Relaxed structures: Fm-3m SrS(100) on Fm-3m ZrO2(111)

3 cells of SrS(100) on 5 of ZrO2(111), with [001] along [1-21]; the film is strained by +3.3% and −0.6% in the plane and −0.2% along its normal. The learned potential PET-MAD placed the film on the substrate, for up to three pairs of terminations. DFT then relaxed up to 6 Å on each side of the interface, with the rest of the substrate held and the rest of the film rigid, and the same atoms of each slab alone.

The interface (70 O, 18 S, 18 Sr and 35 Zr atoms), relaxed in r2SCAN+rVV10:
141
Lattice="0 6.2226 0 -8.9815 -3.1113 0 0 0 50.4" pbc="T T F"
O -8.979 -1.037 6.812
O -5.386 -1.037 6.812
O -7.182 2.074 6.812
O -3.59 2.074 6.812
O -1.793 5.186 6.812
Zr -7.187 -0.008 7.606
Zr -3.594 -0.008 7.606
Zr -5.391 3.103 7.606
Zr -1.798 3.103 7.606
Zr -0.002 6.214 7.606
O -7.183 -2.076 8.346
O -8.979 1.035 8.346
O -5.387 1.035 8.346
O -1.794 1.035 8.346
O -3.591 4.146 8.346
O -7.184 -0.002 9.754
O -3.592 -0.002 9.754
O -5.388 3.109 9.754
O -1.796 3.109 9.754
O 0.001 6.22 9.754
Zr -7.19 -2.076 10.5
Zr -5.393 1.035 10.5
Zr -1.801 1.035 10.5
Zr -3.597 4.146 10.5
Zr -0.004 4.146 10.5
O -5.388 -1.039 11.229
O -7.184 2.072 11.229
O -3.592 2.072 11.229
O 0.001 2.073 11.229
O -1.796 5.184 11.229
O -7.185 -2.074 12.698
O -5.389 1.037 12.698
O -1.796 1.037 12.698
O -3.593 4.148 12.698
O 0 4.148 12.698
Zr -5.389 -1.037 13.432
Zr -7.185 2.074 13.432
Zr -3.593 2.074 13.432
Zr 0 2.074 13.432
Zr -1.796 5.186 13.432
O -7.185 0 14.165
O -3.593 0 14.165
O 0 0 14.165
O -5.389 3.111 14.165
O -1.796 3.111 14.165
O -5.389 -1.037 15.632
O -7.185 2.074 15.632
O -3.593 2.074 15.632
O 0 2.074 15.632
O -1.796 5.186 15.632
Zr -7.185 0 16.365
Zr -3.593 0 16.365
Zr 0 0 16.365
Zr -5.389 3.111 16.365
Zr -1.796 3.111 16.365
O -7.185 -2.074 17.098
O -5.389 1.037 17.098
O -1.796 1.037 17.098
O -3.593 4.148 17.098
O 0 4.148 17.098
O -7.185 0 18.565
O -3.593 0 18.565
O 0 0 18.565
O -5.389 3.111 18.565
O -1.796 3.111 18.565
Zr -7.185 -2.074 19.298
Zr -5.389 1.037 19.298
Zr -1.796 1.037 19.298
Zr -3.593 4.148 19.298
Zr 0 4.148 19.298
O -5.389 -1.037 20.032
O -7.185 2.074 20.032
O -3.593 2.074 20.032
O 0 2.074 20.032
O -1.796 5.186 20.032
O -3.593 4.069 21.435
O -7.205 -2.128 21.534
O -8.961 0.984 21.534
O -5.433 1.153 21.522
O -1.753 1.152 21.522
Zr -8.966 -1.057 22.201
Zr -7.202 2.054 22.199
Zr -5.301 -1.038 22.262
Zr -3.593 2.064 22.271
Zr -1.886 5.185 22.262
O -3.593 -0.011 22.655
O -7.089 -0.071 22.966
O -0.095 6.152 22.964
O -5.249 3.238 23.128
O -1.933 3.235 23.125
O -7.135 2.104 24.281
O -0.049 2.103 24.282
O -5.173 -0.86 24.582
O -3.591 1.799 24.569
O -2.012 5.36 24.576
Zr -7.162 0.036 25.017
Zr -0.022 0.034 25.016
Zr -5.441 3.135 25.227
Zr -1.746 3.135 25.224
O -7.211 -2.01 25.727
Zr -3.588 0.058 25.659
O -8.957 1.102 25.726
O -3.589 3.9 26.146
O -5.729 1.159 26.164
O -1.458 1.152 26.161
S -3.59 0.384 28.332
Sr -6.603 0.637 28.588
Sr -0.575 0.636 28.587
Sr -3.589 3.605 28.639
S -6.532 3.649 28.688
S -0.645 3.648 28.689
S -6.553 0.546 31.594
Sr -3.589 0.508 31.607
S -0.625 0.546 31.593
S -3.589 3.625 31.62
Sr -6.588 3.656 31.608
Sr -0.59 3.656 31.608
Sr -6.583 0.533 34.6
S -3.589 0.533 34.6
Sr -0.595 0.533 34.6
S -6.583 3.645 34.6
Sr -3.589 3.645 34.6
S -0.595 3.645 34.6
S -6.583 0.533 37.606
Sr -3.589 0.533 37.606
S -0.595 0.533 37.606
Sr -6.583 3.645 37.606
S -3.589 3.645 37.606
Sr -0.595 3.645 37.606
Sr -6.578 0.537 40.616
S -3.585 0.534 40.601
Sr -0.59 0.537 40.616
S -6.579 3.646 40.601
Sr -3.584 3.649 40.616
S -0.591 3.646 40.601
Sr -3.587 0.534 43.542
Sr -6.581 3.645 43.542
Sr -0.593 3.645 43.542
S -6.58 0.534 43.59
S -0.593 0.534 43.59
S -3.586 3.645 43.59

The strained slab of Fm-3m SrS(100) alone (18 S and 18 Sr atoms), relaxed in r2SCAN+rVV10:
36
Lattice="0 6.2226 0 -8.9815 -3.1113 0 0 0 28" pbc="T T F"
S -3.588 0.538 6.512
S -6.583 3.65 6.51
S -0.595 3.649 6.51
Sr -6.582 0.532 6.559
Sr -0.594 0.536 6.561
Sr -3.588 3.646 6.562
S -6.585 0.536 9.504
Sr -3.59 0.535 9.489
S -0.596 0.537 9.505
Sr -6.583 3.648 9.487
S -3.59 3.648 9.505
Sr -0.595 3.647 9.487
Sr -6.584 0.535 12.501
S -3.59 0.535 12.501
Sr -0.597 0.535 12.501
S -6.584 3.647 12.501
Sr -3.59 3.647 12.501
S -0.597 3.647 12.501
S -6.584 0.535 15.507
Sr -3.59 0.535 15.507
S -0.597 0.535 15.507
Sr -6.584 3.647 15.507
S -3.59 3.647 15.507
Sr -0.597 3.647 15.507
Sr -6.58 0.54 18.516
S -3.586 0.537 18.502
Sr -0.592 0.539 18.516
S -6.58 3.648 18.502
S -0.593 3.648 18.502
Sr -3.586 3.651 18.516
Sr -3.588 0.536 21.442
Sr -6.582 3.647 21.442
Sr -0.594 3.647 21.442
S -6.582 0.536 21.49
S -0.594 0.536 21.49
S -3.588 3.648 21.49
